Relaxed point defects in KAsTe2Ac2 (P-3m1)

Each is one defect in a periodic cell, named by the atoms that it adds and removes. Nearby atoms may have rearranged, and its site needn't be the most stable one. Unless it was free, the lattice is the bulk crystal's, which may come from another functional.

One Te vacancy (Ac24As12K12Te23), relaxed in r2SCAN+rVV10:
71
Lattice="0 0 11.9232 14.0598 8.1175 11.9232 -14.0598 8.1175 11.9232" pbc="T T T"
As 0 0.021 5.949
As -2.325 4.048 5.949
As 2.325 4.048 5.949
Ac 0 2.706 7.775
Te -2.343 1.353 9.71
Te 2.343 1.353 9.71
Te -9.363 5.408 9.687
Te -4.708 5.424 9.687
Te 0 5.411 9.71
Te 4.708 5.424 9.687
Te 9.363 5.408 9.687
K -2.445 4.118 11.827
K 2.445 4.118 11.827
K -9.35 8.104 11.919
K -4.671 8.115 11.929
K 4.671 8.115 11.929
K 9.35 8.104 11.919
Te -4.599 2.684 14.167
Te 4.599 2.684 14.167
Te -2.28 6.699 14.167
Te 2.28 6.699 14.167
Te -7.02 6.759 14.162
Te 7.02 6.759 14.162
Te -11.742 6.852 14.167
Te 11.742 6.852 14.167
Ac -4.682 5.409 16.09
Ac 4.682 5.409 16.09
Ac -7.013 9.474 16.07
Ac -2.354 9.483 16.07
Ac 2.354 9.483 16.07
Ac 7.013 9.474 16.07
Ac 0 5.569 16.249
Ac -11.581 9.392 16.249
Ac 11.581 9.392 16.249
As -7.029 4.059 17.874
As 7.029 4.059 17.874
As -9.369 8.115 17.909
As -4.686 8.116 17.874
As 0 8.123 17.909
As 4.686 8.116 17.874
As 9.369 8.115 17.909
Ac -7.024 6.761 19.684
Ac -2.363 6.781 19.717
Ac 2.363 6.781 19.717
Ac 7.024 6.761 19.684
Ac -9.349 10.832 19.717
Ac -4.687 10.823 19.685
Ac 0 10.83 19.684
Ac 4.687 10.823 19.685
Ac 9.349 10.832 19.717
Te -7.022 9.464 21.61
Te -2.342 9.481 21.61
Te 2.342 9.481 21.61
Te 7.022 9.464 21.61
Te 0 13.505 21.61
K 0 8.144 23.842
K 0 16.117 23.751
K -7.04 12.164 23.852
K -2.349 12.191 23.852
K 2.349 12.191 23.852
K 7.04 12.164 23.852
Te -4.687 10.823 26.067
Te 0 10.834 26.085
Te 4.687 10.823 26.067
Ac -4.692 13.513 27.993
Ac 0 13.535 28.013
Ac 4.692 13.513 27.993
As -2.342 12.177 29.797
As 2.342 12.177 29.797
Ac -2.348 14.857 31.64
Ac 2.348 14.857 31.64
